Crystal record: Rb3VTe4 (I-43m)

This crystal was derived from K3VTe4 (I-43m; itself a constructed crystal) by replacing K by Rb.

Method
Our DFT code relaxed the cell in HSE06, with our DFT code's soft PAW datasets, plane waves to 420 eV, Gaussian smearing of 0.02 eV. That geometry also served for G0W0@r2SCAN (VASP). A copy was also relaxed with r2SCAN (our DFT code).

Computing times, on virtual CPUs of a shared Intel Xeon server
Method | k-points | One run
HSE06 (our DFT code) | 4×4×4 | 2.1 min on 4 CPUs
r2SCAN (our DFT code) | 4×4×4 | 66 s on 1 CPU
r2SCAN+D3(BJ)-ATM (our DFT code) | 4×4×4 | 48 s on 1 CPU
HSE03 (VASP) | 3×3×3 | not given
G0W0@r2SCAN (VASP) | 2×2×2 | not given
One run is the wall time to compute the 8-atom cell from scratch, at fixed geometry with those k-points, plus any analysis of its bands, orbitals and charges, which differs between methods. Semilocal runs correct the energies, forces and stresses of HSE03 (VASP) for a coarse k-mesh, and a single run's time leaves them out.

A machine-learned potential finds that this structure, once disturbed, distorts and gains at least 11 meV per atom. The G0W0@r2SCAN gap is rough, as its basis and k-mesh aren't fully converged. Spin-orbit coupling is left out of the properties listed below, though the crystal holds Te.

Structure
The crystal is cubic (I-43m). Its primitive cell in POSCAR format:
Rb3VTe4
1.0
-4.4143 4.4143 4.4143
4.4143 -4.4143 4.4143
4.4143 4.4143 -4.4143
Rb V Te
3 1 4
Direct
0.5 0.5 0
0.5 0 0.5
0 0.5 0.5
0 0 0
0.3263 0 0
0 0.3263 0
0.6737 0.6737 0.6737
0 0 0.3263

Properties
Property | HSE06 | G0W0@r2SCAN | r2SCAN
Band gap (eV) | 1.52 | 2.27 | 0.91
Formation energy (eV/atom) | −0.828 | n/a | −0.905
Volume per atom (Å³) | 43.01 | n/a | 42.31
Harmonic-mean electron mass (m_e) | n/a | n/a | 1.016
Harmonic-mean hole mass (m_e) | n/a | n/a | 0.82

In HSE06 the gap is direct. LDA in the program GPAW disagrees on the volume per atom, giving 37.21 Å³. Local-orbital LDA in the program CP2K disagrees on the volume per atom, giving 37.66 Å³.

Stability
At 0 K, HSE06 finds almost no stiffness against one strain.